Relaxed structures: CoV on amorphous Al2O3

The learned potential PET-MAD made the oxide and the electrode by melting and quenching. DFT then relaxed the atoms toward forces of 0.1 eV/Å.

A periodic stack of oxide and electrode (Al58Co49O87V48), relaxed in r2SCAN:
242
Lattice="10.5 0 0 0 10.5 0 0 0 26.4623" pbc="T T T"
O 10.053 10.268 0.047
O 7.548 8.666 0.247
Al 9.97 3.485 0.49
O 6.983 6.095 0.783
Al 0.034 6.565 0.876
O 1.73 6.512 1.022
O 9.062 2.035 1.117
O 1.255 3.365 1.169
O 4.372 1.78 1.276
O 6.464 3.538 1.277
O 3.92 4.709 1.284
Al 7.271 1.946 1.396
O 2.301 9.584 1.406
O 9.851 5.054 1.485
O 6.631 0.316 1.63
Al 9.868 0.53 1.644
Al 4.887 10.472 1.582
Al 4.838 3.32 1.968
O 10.42 7.948 2.043
O 5.452 8.666 1.973
Al 7.201 9.155 1.956
Al 2.706 5.653 2.186
O 0.802 1.14 2.344
Al 1.669 8.251 2.357
Al 6.927 6.112 2.565
O 8.803 9.992 2.756
Al 2.302 0.307 2.916
Al 1.299 2.913 2.922
O 2.993 7.265 2.946
O 7.723 7.678 2.917
O 7.587 2.097 3.249
Al 9.548 4.828 3.226
O 4.067 10.444 3.167
O 7.822 4.791 3.287
O 5.351 6.139 3.33
Al 4.636 7.757 3.251
O 2.081 4.618 3.496
Al 9.36 8 3.471
O 5.282 3.454 3.632
O 2.558 1.93 3.704
O 10.272 3.349 3.791
O 1.435 9.473 3.8
O 9.888 6.322 4.03
Al 8.086 0.659 4.127
Al 7.073 3.48 4.301
Al 4.762 4.834 4.699
Al 4.937 10.272 4.733
O 6.638 10.497 4.734
O 4.744 8.511 4.825
O 9.72 0.801 4.921
O 9.842 8.464 5.163
Al 0.352 9.921 5.154
Al 2.947 2.152 5.4
O 6.338 4.729 5.423
Al 2.21 4.824 5.391
O 3.573 6.077 5.357
Al 10.051 2.534 5.477
O 8.283 2.934 5.648
O 3.655 3.715 5.623
O 3.764 0.616 5.808
O 1.321 2.953 5.806
Al 9.983 6.729 5.771
O 0.921 5.785 6.212
Al 4.214 7.495 6.177
O 1.226 10.478 6.542
O 8.551 6.172 6.578
Al 6.842 5.703 6.742
O 5.68 7.011 7.004
O 3.236 8.538 7.122
Al 2.901 10.265 7.238
V 8.091 2.868 7.606
Co 1.71 3.028 7.826
V 0.752 5.393 8.13
V 0.286 0.607 8.198
V 8.769 5.234 8.354
Co 4.139 3.193 8.587
Co 6.491 4.457 8.735
Co 4.153 0.915 8.977
Co 6.225 2.031 8.951
V 10.247 2.987 9.048
V 5.601 6.679 8.96
Co 3.742 8.679 9.113
V 6.06 9.94 9.16
Co 1.778 7.266 9.406
Co 9.738 9.59 9.499
V 9.859 7.234 9.621
Co 2.045 1.691 9.664
V 2.419 4.46 9.659
Co 1.77 9.86 9.758
V 8.342 0.902 9.87
Co 7.704 8.427 10.119
V 7.829 3.466 10.234
Co 9.991 4.908 10.431
V 5.091 4.313 10.489
Co 3.722 6.45 10.548
V 7.28 6.108 10.758
Co 5.318 8.122 10.819
V 4.012 10.383 10.965
V 0.127 0.728 11.092
Co 3.736 2.417 11.153
Co 6.193 2.01 11.294
V 1.315 6.109 11.332
Co 0.487 8.534 11.254
Co 9.581 2.738 11.382
V 1.352 3.189 11.513
Co 2.758 8.409 11.528
V 6.519 10.194 11.604
V 8.891 9.277 12.027
V 9.212 6.73 12.092
Co 3.247 4.655 12.159
Co 5.312 6.046 12.339
Co 2.154 0.631 12.365
Co 7.544 3.604 12.543
Co 6.955 7.912 12.506
Co 8.509 1.056 12.574
Co 9.868 4.603 12.802
V 5.203 3.578 12.931
Co 4.739 0.932 12.963
V 4.548 8.81 13.055
Co 3.033 6.799 13.29
Co 0.136 10.101 13.344
V 0.659 7.543 13.412
V 0.173 2.193 13.577
V 1.438 4.783 13.594
V 7.526 5.616 13.566
V 2.919 2.477 13.67
V 6.814 1.783 13.964
Co 2.335 9.279 14.034
V 6.779 9.742 14.131
V 8.631 8.045 14.439
V 5.71 7.083 14.478
Co 8.75 3.192 14.575
V 3.918 5.078 14.733
V 4.127 0.084 15.023
V 9.145 0.464 14.961
Co 4.847 2.415 15.023
V 9.741 5.561 14.995
Co 1.411 0.874 15.076
Co 1.503 6.306 15.346
V 6.541 4.214 15.355
Co 2.004 3.672 15.563
V 3.33 7.803 15.574
V 0.309 8.769 15.597
Co 6.406 0.484 15.986
V 7.496 6.422 16.181
V 0.011 2.723 16.362
V 5.743 8.585 16.372
Co 3.024 1.723 16.603
V 8.029 2.077 16.683
V 8.265 9.234 16.663
Co 4.307 3.899 16.822
Co 5.172 6.125 16.803
Co 8.71 4.388 16.925
V 2.113 9.862 16.931
Co 10.257 0.442 17.044
Co 9.619 6.999 16.995
Co 0.516 5.04 17.206
Co 2.884 5.728 17.166
V 5.432 2.029 17.375
Co 4.41 10.318 17.392
Co 1.396 7.529 17.512
Co 3.861 7.957 17.911
V 2.365 3.567 17.986
V 6.534 4.523 18.04
Co 6.974 7.585 18.096
Co 6.628 10.171 18.206
V 10.135 8.926 18.406
Al 9.347 3.494 18.98
Al 2.65 5.756 19.572
O 2.602 3.887 19.806
O 6.498 4.725 19.794
O 3.711 8.613 19.761
O 8.367 2.34 20.032
O 6.376 7.603 20.185
Al 5.295 9.192 20.172
O 6.909 10.091 20.185
O 9.697 8.63 20.332
O 10.476 3.631 20.4
Al 7.918 8.557 20.389
O 1.668 6.954 20.572
Al 5.742 5.992 20.665
O 4.003 6.099 20.71
Al 7.176 1.259 20.768
O 0.724 1.343 20.901
Al 1.649 3.043 21.017
Al 0.058 7.313 21.175
Al 9.643 2.015 21.26
O 9.502 5.984 21.251
Al 3.104 7.907 21.271
O 5.761 1.79 21.556
O 8.593 0.674 21.848
O 4.861 9.358 21.883
O 2.792 1.903 21.971
O 2.11 9.305 21.997
Al 1.699 0.511 22.054
Al 10.281 4.686 22.093
O 1.629 4.472 22.237
O 7.737 8.464 22.218
O 6.206 5.933 22.448
Al 4.412 2.209 22.513
O 9.865 3.027 22.669
O 4.437 3.973 22.881
Al 3.054 5.249 22.935
O 3.264 7.076 22.881
O 0.25 7.572 23.007
Al 8.358 9.933 23.046
Al 6.624 7.485 23.18
Al 5.251 10.019 23.436
Al 6.067 4.448 23.454
Al 1.289 8.889 23.527
O 0.798 0.15 23.607
O 7.326 3.238 23.619
O 6.888 0.054 23.782
O 9.69 5.19 23.797
O 4.527 1.106 23.975
Al 9.435 6.902 24.148
Al 9.198 3.464 24.246
O 5.36 8.34 24.183
O 9.222 9.06 24.27
Al 7.261 1.642 24.448
O 8.98 1.504 24.609
O 7.563 6.939 24.584
Al 3.706 7.368 24.619
O 3.033 5.592 24.714
O 2.42 8.686 24.933
Al 0.099 0.966 25.085
O 5.784 4.686 25.204
O 0.34 2.901 25.377
O 3.582 3.127 25.658
Al 4.647 1.609 25.829
O 1.825 0.953 25.862
O 6.423 1.821 25.946
O 8.604 4.005 25.897
Al 4.138 4.979 25.933
O 9.921 7.265 25.878
Al 6.444 7.354 26.034
Al 9.124 8.879 25.97
Al 1.963 2.696 26.147
O 4.698 6.864 26.053
Al 2.651 9.933 26.195
O 4.355 10.327 26.291
Al 7.047 4.527 26.423

A periodic stack of oxide and electrode (Al58Co49O87V48), relaxed in r2SCAN:
242
Lattice="10.5 0 0 0 10.5 0 0 0 26.7291" pbc="T T T"
Al 2.719 6.082 0.27
O 6.102 3.716 0.376
Al 0.233 0.694 0.541
O 8.918 4.678 0.472
O 3.913 1.575 0.645
Al 5.669 2.004 0.603
O 2.828 4.37 0.611
O 6.352 6.202 0.563
Al 3.435 10.323 0.813
Al 2.595 2.748 0.903
O 1.607 10.027 0.901
O 0.946 6.29 1.109
Al 1.016 8.121 1.14
Al 5.574 7.778 1.18
Al 7.338 4.919 1.35
O 9.638 8.342 1.372
O 3.941 6.932 1.487
O 4.841 9.576 1.623
Al 10.056 5.419 1.651
O 10.095 1.41 2.02
O 6.147 1.47 2.223
O 8.563 6.186 2.394
O 2.254 2.527 2.625
O 6.523 7.903 2.665
O 8.021 9.949 2.686
Al 6.218 10.175 2.714
O 0.158 4.303 2.843
O 1.805 8.101 2.814
Al 8.389 8.133 2.796
O 7.127 4.186 2.955
Al 0.518 2.59 3.062
Al 3.198 6.91 3.12
Al 9.198 0.625 3.485
Al 6.459 2.643 3.549
O 2.716 5.315 3.611
Al 3.035 3.622 3.872
Al 7.897 5.582 4.029
O 4.707 2.906 4.206
O 7.842 1.708 4.252
Al 0.975 8.502 4.326
O 10.062 9.601 4.324
O 5.809 9.745 4.344
O 0.006 1.599 4.392
O 4.203 7.605 4.435
O 8.2 7.507 4.483
Al 6.071 7.787 4.502
Al 0.641 5.106 4.58
O 9.333 4.997 4.85
O 6.308 5.936 4.864
O 1.541 3.552 4.96
O 0.86 6.861 5.01
O 2.022 9.227 5.526
Al 0.834 2.127 5.903
Al 3.431 8.245 5.895
Al 4.538 2.322 5.968
O 2.925 1.61 6.069
Al 7.869 1.941 6.082
O 7.376 3.68 6.113
Al 5.87 10.036 6.094
Al 9.985 9.979 6.141
O 5.993 1.312 6.239
O 6.593 8.398 6.248
Al 8.166 7.592 6.322
O 9.658 2.759 6.523
Al 6.222 5.015 6.452
O 8.446 0.256 6.567
Al 9.051 4.531 6.568
O 0.74 0.538 6.737
O 4.703 3.926 6.659
O 9.812 8.26 6.676
O 4.225 9.63 6.673
O 0.35 5.169 6.837
Al 2.523 0.09 6.972
O 7.98 5.987 7.006
Al 0.876 6.91 6.954
O 2.734 7.082 7.014
Co 9.27 2.66 8.441
V 4.538 4.29 8.518
V 8.625 0.35 8.632
V 0.846 4.516 8.596
Co 6.101 6.024 8.623
V 3.919 6.89 8.582
Co 10.033 8.294 8.751
Co 3.896 9.503 9.083
Co 2.485 3.084 9.398
V 4.522 1.683 9.471
V 1.715 8.458 9.528
Co 2.213 0.495 9.63
V 6.848 3.609 9.638
Co 0.32 6.296 9.689
Co 5.883 8.24 9.67
Co 2.811 5.616 9.846
Co 8.081 8.923 9.79
V 0.407 2.048 9.867
Co 9.475 4.238 10.004
V 8.128 6.324 10.066
Co 10.388 10.185 10.316
V 6.649 0.271 10.438
Co 8.459 1.911 10.572
V 5.638 5.827 10.901
Co 4.182 3.827 10.953
V 3.953 7.843 11.144
V 1.613 4.002 11.34
Co 4.531 10.319 11.309
V 9.576 7.971 11.378
V 2.809 1.616 11.608
V 5.632 2.232 11.636
V 1.511 6.859 11.592
Co 2.04 9.452 11.608
Co 9.875 5.555 11.829
V 6.589 8.318 11.844
Co 8.544 10.108 11.897
V 7.716 4.06 11.967
Co 10.012 3.185 12.16
Co 3.464 5.635 12.233
V 10.469 0.992 12.443
Co 7.951 1.74 12.785
V 7.846 6.341 12.926
Co 5.582 4.596 13.002
V 6.437 0.071 13.196
V 0.355 9.211 13.207
Co 1.379 5.104 13.338
V 4 9.263 13.351
V 3.551 3.413 13.498
V 5.188 6.823 13.466
Co 1.994 0.566 13.572
Co 4.396 1.168 13.567
Co 10.492 7.041 13.553
Co 2.527 7.525 13.612
Co 8.45 8.421 13.703
V 1.122 2.817 13.946
V 6.276 2.679 14.087
Co 9.693 4.658 14.056
Co 8.859 0.111 14.362
Co 3.267 5.527 14.637
Co 6.192 8.783 14.634
V 8.926 2.518 14.654
Co 7.368 4.759 14.749
Co 9.004 6.643 15.222
V 0.377 0.562 15.435
V 2.1 9.081 15.419
Co 4.266 10.252 15.524
Co 2.568 1.559 15.577
V 5.185 4.824 15.586
V 1.036 6.132 15.588
V 4.204 7.581 15.632
Co 10.339 8.581 15.584
Co 6.741 0.629 15.702
Co 4.732 2.285 15.716
V 6.892 6.911 15.896
Co 0.346 3.188 16.105
V 2.722 3.78 16.181
V 8.279 9.322 16.291
V 9.102 4.689 16.515
V 6.903 2.822 16.638
Co 9.099 1.251 16.818
Co 3.053 6.02 17.078
V 5.829 9.204 17.051
Co 2.436 0.09 17.35
V 9.379 7.024 17.431
Co 5.242 6.438 17.547
Co 1.276 7.544 17.462
Co 4.744 3.896 17.641
V 4.802 1.079 17.688
Co 7.055 4.905 17.685
V 1.153 1.967 17.83
V 0.929 4.929 17.861
V 3.435 8.625 17.854
V 0.463 9.691 17.859
Co 7.178 7.745 18.146
V 8.994 2.955 18.341
V 7.586 0.216 18.414
Co 6.535 2.578 18.926
O 0.202 2.483 19.663
O 3.595 8.546 19.716
O 1.095 5.125 19.804
Al 0.658 6.844 19.752
O 6.653 7.221 19.947
Al 9.805 0.944 20.048
Al 6.22 4.956 20.034
O 0.346 9.889 19.999
O 8.447 10.189 20.038
Al 4.979 7.671 20.326
Al 2.051 9.275 20.287
O 5.623 3.275 20.528
O 9.516 7.277 20.489
O 4.644 5.851 20.552
Al 0.828 3.723 20.822
Al 9.4 9.019 21.025
Al 7.892 6.933 21.131
O 1.655 7.616 21.058
O 2.482 3.323 21.385
Al 3.732 4.625 21.411
O 5.177 8.897 21.619
O 7.223 5.412 21.699
O 6.777 0.75 21.788
O 2.334 10.196 21.824
O 9.84 1.189 21.882
Al 5.717 2.239 22.017
O 10.439 4.336 22.145
O 7.901 8.427 22.069
O 10.296 9.242 22.53
Al 6.643 9.598 22.476
O 4.292 1.179 22.615
Al 8.229 1.397 22.629
Al 4.009 9.825 22.648
O 4.593 3.675 22.683
Al 2.156 7.165 22.679
Al 0.84 0.18 22.837
O 3.112 5.69 22.785
Al 3.071 2.437 22.892
O 7.251 2.879 22.901
Al 7.226 4.593 23.282
O 3.124 8.4 23.546
O 1.499 1.697 23.56
Al 10.374 5.239 23.56
O 0.631 6.856 23.594
O 8.132 0.239 23.944
O 5.552 9.671 23.886
Al 4.046 4.807 24.081
Al 10.313 8.426 24.089
O 8.675 5.088 24.193
O 3.024 3.37 24.508
O 5.908 4.913 24.456
O 1.046 9.691 24.57
Al 1.419 2.815 24.96
O 0.413 4.264 24.992
Al 2.526 8.89 25.139
O 9.197 7.981 25.28
Al 8.138 0.974 25.502
O 8.862 2.482 25.488
Al 9.231 4.106 25.585
O 3.946 5.815 25.618
Al 5.679 9.849 25.59
O 3.89 9.761 25.911
O 6.41 0.929 26.114
Al 5.508 5.159 26.163
O 2.076 7.743 26.374
O 9.231 0.005 26.539
O 1.266 2.039 26.575
O 6.725 8.771 26.64
Al 8.614 8.806 26.641

A periodic stack of oxide and electrode (Al58Co49O87V48), relaxed in r2SCAN:
242
Lattice="10.5 0 0 0 10.5 0 0 0 26.7862" pbc="T T T"
O 5.158 2.376 0.014
O 0.138 7.359 0.063
Al 5.682 4.073 0.289
Al 6.218 8.56 0.28
O 6.37 10.272 0.287
O 7.943 8.037 0.623
O 0.836 1.646 0.728
Al 1.141 3.402 0.815
Al 2.937 5.355 0.8
Al 6.213 1.267 1.061
O 4.769 8.19 1.2
O 0.726 9.617 1.238
Al 8.43 3.546 1.305
O 7.931 1.783 1.567
O 2.758 3.711 1.638
O 10.199 3.952 1.697
O 2.091 6.58 1.788
Al 0.718 7.872 1.784
O 5.385 4.172 2.087
Al 1.152 0.583 2.176
Al 8.188 7.754 2.348
O 5.114 1.441 2.479
O 8.082 4.838 2.462
O 9.77 6.967 2.495
Al 4.092 2.954 2.605
O 6.585 7.034 2.694
Al 8.529 0.679 2.934
O 2.678 0.784 2.909
Al 6.482 5.267 2.939
Al 4.971 7.782 2.863
Al 9.879 5.211 3.087
O 8.24 9.35 3.142
O 10.284 0.885 3.296
Al 2.289 6.622 3.525
Al 4.213 0.304 3.561
O 1.483 8.231 3.629
O 4.04 6.484 3.716
O 4.843 9.145 3.99
O 0.974 5.586 4.099
O 7.581 1.311 4.18
O 3.785 3.228 4.31
O 9.24 4.572 4.627
O 6.316 5.296 4.65
O 8.328 7.207 5.033
Al 8.352 8.911 4.952
Al 0.155 0.966 5.13
O 0.792 2.687 5.136
O 4.433 0.825 5.216
Al 0.956 8.893 5.224
O 9.877 9.706 5.306
Al 7.93 5.561 5.353
Al 2.361 3.43 5.47
Al 4.652 5.672 5.476
O 1.71 10.491 5.542
Al 4.743 2.53 5.777
O 2.833 5.206 5.752
Al 5.334 8.981 5.824
O 7.02 9.719 5.83
Al 7.532 1.018 5.85
Al 1.195 5.873 5.916
Al 9.778 3.516 5.972
O 9.231 1.739 6.166
O 4.983 7.265 6.23
O 5.106 4.192 6.449
O 1.038 7.546 6.352
Al 3.14 0.491 6.569
O 6.324 2.065 6.587
O 3.12 2.329 6.668
O 8.058 4.437 6.724
O 0.447 4.6 6.829
O 4.346 9.715 7.124
Al 6.522 3.761 7.445
Co 9.761 1.707 8.157
Co 4.382 7.166 8.23
Co 2.688 9.233 8.435
Co 6.058 1.126 8.53
V 0.739 7.82 8.467
Co 8.693 4.979 8.617
V 1.348 1.177 8.8
V 0.875 4.288 8.761
Co 9.747 9.753 8.944
V 4.976 9.549 9.145
Co 8.673 7.488 9.307
Co 5.271 5.13 9.488
V 6.375 7.194 9.505
Co 7.348 9.524 9.481
Co 8.16 1.145 9.634
V 4.409 2.822 9.559
Co 7.076 3.126 9.569
V 2.768 6.035 9.77
Co 3.579 0.769 9.919
V 9.758 3.308 10.083
V 10.154 6.014 10.287
V 1.688 9.618 10.379
Co 1.831 2.589 10.523
V 7.577 5.117 10.605
Co 3.899 7.91 10.636
V 10.171 0.796 10.761
V 6.091 0.957 10.927
Co 3.437 4.253 11.028
Co 1.356 7.344 10.975
V 9.666 8.672 11.109
Co 5.749 3.657 11.398
V 6.463 8.671 11.57
V 1.185 4.605 11.678
V 8.03 2.711 11.829
V 5.307 6.229 11.775
Co 4.117 9.944 11.774
Co 8.137 10.457 11.873
Co 1.918 0.771 12.005
Co 8.222 6.859 12.01
V 4.178 1.905 12.26
Co 9.301 4.656 12.332
Co 10.49 2.367 12.407
Co 3.002 6.402 12.479
V 2.082 8.677 12.79
Co 2.215 2.94 12.997
V 0.251 6.692 13.003
V 0.164 10.121 13.08
Co 4.313 4.193 13.171
V 6.854 4.955 13.225
Co 6.317 2.427 13.392
V 4.545 8.311 13.505
V 6.034 10.446 13.5
V 8.546 8.741 13.605
V 8.679 1.228 13.727
Co 6.656 7.442 13.842
V 3.075 0.239 13.94
Co 2.119 5.109 14.123
V 0.02 3.989 14.246
Co 8.882 6.115 14.326
V 4.596 5.871 14.512
Co 0.826 1.511 14.628
Co 8.075 3.648 14.665
Co 0.116 8.109 14.76
Co 4.733 1.491 14.88
Co 2.671 7.622 14.926
V 3.17 3.176 15.034
V 5.687 3.775 15.372
Co 9.444 10.25 15.387
Co 6.889 9.395 15.547
V 1.501 9.705 15.558
Co 0.652 6.026 15.662
V 6.92 1.412 15.808
V 7.027 5.937 15.837
Co 5.109 7.522 15.915
Co 9.353 2.201 15.989
V 4.486 9.935 16.064
Co 2.744 1.204 16.327
V 8.778 7.776 16.266
V 3.031 5.52 16.438
V 1.197 3.308 16.453
V 9.305 4.809 16.494
Co 0.477 0.9 17.101
V 4.82 2.379 17.235
Co 7.409 3.525 17.203
Co 1.693 7.537 17.243
V 5.435 5.255 17.438
V 8.35 10.491 17.435
V 6.635 8.063 17.484
Co 10.477 9.095 17.471
V 3.805 7.858 17.748
Co 2.406 9.845 17.663
Co 6.018 10.385 17.874
Co 10.071 6.631 17.96
V 9.849 2.914 18.113
V 1.244 5.124 18.091
V 7.881 5.962 18.385
Co 8.548 8.456 18.77
Al 7.58 3.589 19.568
O 3.972 7.841 19.697
O 5.612 10.379 19.842
O 9.168 2.859 19.905
O 1.964 5.039 19.923
Al 2.593 6.717 19.974
O 7.76 5.262 20.334
Al 9.891 6.858 20.358
O 1.114 7.648 20.497
O 1.177 2.323 20.63
Al 4.46 9.286 20.573
O 6.447 2.712 20.742
O 2.917 10.239 20.677
Al 6.581 0.906 20.848
O 8.811 8.221 20.818
O 0.116 10.484 20.847
Al 1.403 9.33 20.881
Al 9.972 1.715 20.962
O 3.574 2.754 20.998
O 8.269 0.677 21.103
Al 2.039 3.785 21.083
Al 2.496 1.33 21.304
Al 5.063 3.481 21.497
O 5.303 5.207 21.512
Al 9.14 9.74 21.543
O 2.915 6.57 21.835
Al 7.079 5.496 21.921
O 10.251 6.185 22.031
O 4.788 8.597 22.183
O 5.785 0.601 22.399
Al 4.605 6.695 22.463
Al 1.313 7.084 22.518
O 9.991 2.348 22.616
O 1.37 8.875 22.62
O 1.903 1.073 22.946
O 2.074 3.871 22.882
O 6.48 6.821 22.916
O 8.133 4.657 23.102
O 5.069 3.223 23.293
O 9.537 9.983 23.255
Al 5.229 9.69 23.612
Al 5.95 1.751 23.729
Al 8.835 3.113 23.681
Al 9.752 5.647 23.714
Al 0.835 10.259 23.686
Al 0.988 2.57 23.802
Al 3.527 4.036 23.961
O 4.126 5.759 24.038
O 7.704 1.747 24.198
O 0.881 6.442 24.159
O 7.01 9.355 24.155
Al 7.154 7.565 24.32
Al 8.396 0.009 24.496
O 10.171 3.997 24.466
O 4.901 0.718 24.641
O 8.805 7.082 24.717
O 4.227 8.622 24.71
O 0.347 1.236 24.874
O 2.928 2.837 25.107
O 1.285 9.409 25.208
Al 4.413 6.8 25.481
O 6.115 7.305 25.726
Al 3.858 1.5 25.838
Al 1.236 6.458 25.838
Al 2.914 9.092 25.8
O 9.283 9.902 25.932
O 2.791 7.255 26.158
Al 9.225 8.122 26.186
Al 0.54 0.176 26.341
O 3.025 0.168 26.554
O 1.546 4.861 26.563
O 4.463 5.309 26.659
O 7.373 4 26.78

A periodic stack of oxide and electrode (Al58Co49O87V48), relaxed in r2SCAN:
242
Lattice="10.5 0 0 0 10.5 0 0 0 27.2083" pbc="T T T"
O 4.547 3.128 0.222
O 7.914 9.925 0.174
Al 3.669 1.594 0.268
Al 9.21 5.604 0.417
O 5.641 7.838 0.41
Al 1.997 5.902 0.503
O 5.015 0.285 0.578
O 8.633 3.905 0.684
Al 4.411 9.129 0.694
Al 6.174 3.534 0.778
Al 9.782 9.966 0.785
O 0.346 5.386 0.947
Al 6.713 0.359 1.033
O 9.807 1.198 1.016
O 7.081 2.051 1.007
O 8.128 6.742 0.996
O 1.147 9.97 0.968
O 2.127 7.498 1.3
Al 1.17 1.232 1.546
Al 6.547 6.753 1.584
O 5.74 5.099 1.668
Al 8.853 2.468 1.79
O 2.989 1.66 2.076
O 2.491 4.912 2.068
O 9.434 9.088 2.251
O 3.923 9.261 2.39
O 0.292 2.88 2.5
Al 0.774 4.597 2.526
Al 4.155 5.096 2.607
O 6.719 10.069 2.67
Al 2.837 7.925 2.86
O 4.176 6.752 3.203
O 6.824 7.48 3.214
O 0.762 0.5 3.341
O 8.093 2.377 3.326
Al 7.972 8.884 3.256
Al 0.141 9.365 3.547
Al 3.632 2.328 3.579
Al 5.097 10.025 3.558
O 5.06 1.267 3.899
O 4.461 3.916 3.865
O 10.455 5.192 3.892
O 1.545 8.338 4.022
Al 0.594 2.063 4.115
Al 6.855 1.752 4.363
Al 5.448 7.3 4.393
O 2.163 2.86 4.514
O 9.196 8.912 4.57
O 4.989 8.88 4.818
O 7.527 0.485 5.322
O 2.402 6.053 5.363
O 10.207 1.821 5.546
O 6.476 3.075 5.469
O 5.779 5.964 5.458
Al 5.179 4.274 5.619
Al 10.036 5.386 5.551
Al 2.258 4.348 5.686
Al 1.604 7.54 5.714
O 10.397 7.066 6.043
O 8.412 5.071 6.195
Al 8.904 0.823 6.272
Al 9.182 8.345 6.257
O 0.619 4.196 6.385
O 3.727 3.933 6.539
O 7.554 7.81 6.587
Al 7.599 3.558 6.746
Al 6.983 6.141 6.866
O 1.928 8.818 6.926
O 9.738 9.871 6.958
Al 10.49 2.73 7.224
O 8.665 2.323 7.31
O 6.301 4.524 7.453
O 0.865 1.282 7.792
Al 0.835 9.982 7.925
V 3.363 8.578 8.409
Co 3.559 4.014 8.473
V 7.143 8.254 8.51
Co 9.287 6.505 9.012
Co 0.853 4.796 9.178
Co 1.176 7.446 9.202
Co 4.71 2.03 9.289
V 5.774 5.002 9.267
Co 5.351 7.316 9.305
Co 5.102 9.954 9.272
V 0.677 1.858 9.657
V 3.099 5.939 9.761
V 9.495 8.732 9.754
Co 7.481 10.297 9.896
Co 2.545 2.785 10.145
V 9.223 4.248 10.125
Co 1.242 9.672 10.326
V 3.246 0.466 10.4
Co 8.079 2.091 10.4
V 3.308 8.292 10.737
V 7.753 6.563 10.758
V 6.07 8.774 11.038
V 9.646 0.497 11.083
V 5.934 1.758 11.066
Co 6.879 4.24 11.12
V 0.228 6.675 11.103
V 4.193 4.074 11.154
V 1.21 4.146 11.415
Co 5.25 6.263 11.523
Co 8.564 8.711 11.695
Co 9.987 2.703 11.802
Co 2.785 5.973 12.116
V 1.321 1.335 12.24
Co 3.657 1.866 12.235
Co 4.863 10.241 12.188
Co 9.081 4.885 12.257
V 7.502 0.137 12.509
V 0.229 9.139 12.524
Co 2.559 9.965 12.631
Co 5.463 3.627 12.945
V 7.997 2.854 12.969
Co 6.805 7.78 12.98
V 4.29 7.963 12.98
Co 0.542 5.638 13.247
Co 9.068 7.028 13.199
Co 2.68 3.743 13.333
V 7.053 5.527 13.345
Co 1.849 7.717 13.305
Co 9.926 1.046 13.672
V 5.471 1.463 13.689
V 4.361 5.437 13.946
V 0.383 3.377 14.098
Co 8.825 9.321 14.234
Co 6.179 9.559 14.329
V 2.785 1.476 14.608
Co 3.898 9.733 14.621
Co 7.587 1.056 14.676
Co 2.155 5.629 14.732
Co 5.351 7.266 14.894
V 1.112 9.8 14.91
V 9.017 5.103 14.977
V 0.017 7.322 14.972
Co 6.791 3.345 15.146
Co 4.41 3.285 15.167
V 7.723 7.549 15.334
Co 9.078 2.731 15.458
V 2.934 7.714 15.456
V 9.435 0.451 15.991
V 5.307 0.941 15.978
Co 0.924 1.784 15.965
Co 2.346 3.787 16.109
V 6.46 5.511 16.2
Co 4.087 5.616 16.395
Co 7.288 9.906 16.394
V 5.316 8.607 16.712
Co 0.036 4.096 16.867
V 1.463 5.97 16.871
V 9.448 8.744 16.935
V 3.032 10.044 16.921
Co 1.154 8.226 17.036
Co 7.315 1.729 17.07
Co 3.316 1.94 17.151
V 5.319 3.461 17.319
V 8.04 3.89 17.324
V 9.086 6.237 17.388
Co 9.596 2.022 17.705
Co 3.49 7.511 17.82
Co 7.288 7.967 17.88
V 0.66 10.497 17.859
V 5.401 0.492 18.186
V 1.263 2.483 18.407
V 5.689 6.393 18.488
V 8.512 0.184 18.566
V 3.182 4.972 18.593
Co 2.945 0.693 19.056
Co 4.828 9.083 19.142
V 2.315 8.819 19.163
Al 0.2 4.805 19.291
Al 9.535 7.855 19.449
O 9.482 6.07 19.481
O 1.718 5.482 19.982
O 0.377 3.132 20.097
O 0.583 8.435 20.14
O 4.07 4.088 20.28
O 9.056 0.625 20.478
O 6.479 5.956 20.752
O 2.318 1.185 20.932
Al 9.527 2.295 20.935
Al 3.131 2.757 21.038
O 8.484 8.276 20.976
O 8.422 3.608 21.058
Al 5 5.113 21.318
Al 3.704 0.184 21.47
O 2.817 8.922 21.541
Al 2.235 5.619 21.62
Al 8.968 9.838 21.646
Al 7.128 7.398 21.66
Al 7.509 4.779 21.788
Al 1.13 8.449 21.756
O 3.878 6.324 21.934
O 4.351 1.953 22.085
O 2.335 3.908 22.213
O 5.984 4.121 22.48
O 1.237 6.833 22.453
O 5.856 8.277 22.494
Al 4.049 8.047 22.561
O 10.496 9.535 22.57
O 9.592 1.962 22.778
O 7.709 10.238 22.786
O 7.895 6.19 22.851
O 4.285 10.123 23.139
Al 5.361 2.646 23.322
Al 6.064 9.967 23.451
O 10.221 4.948 23.84
Al 8.28 1.177 23.889
Al 10.194 3.189 23.936
Al 2.619 3.758 23.934
O 6.477 1.438 23.954
Al 0.855 6.319 24.163
O 3.336 8.016 24.201
O 2.389 5.431 24.307
O 10.086 7.593 24.325
Al 10.483 9.382 24.341
Al 8.732 6.42 24.416
O 1.34 2.639 24.495
O 4.263 3.491 24.527
O 9.051 10.311 24.877
O 8.834 2.65 25.009
Al 3.715 9.702 24.956
O 1.444 10.106 24.974
O 5.584 9.284 25.114
O 5.06 6.245 25.308
O 7.654 7.66 25.311
Al 3.251 6.623 25.352
Al 1.853 1.241 25.521
O 3.582 0.906 25.636
Al 5.955 7.668 25.781
O 8.87 5.394 25.882
Al 4.73 4.451 26.014
Al 8.487 9.041 26.007
Al 8.182 3.785 26.136
O 1.542 6.98 26.063
O 6.485 4.096 26.298
O 3.272 8.899 26.605
O 3.356 5.372 26.744
O 10.12 8.772 26.668
Al 1.495 8.582 27.074
O 1.833 1.847 27.157
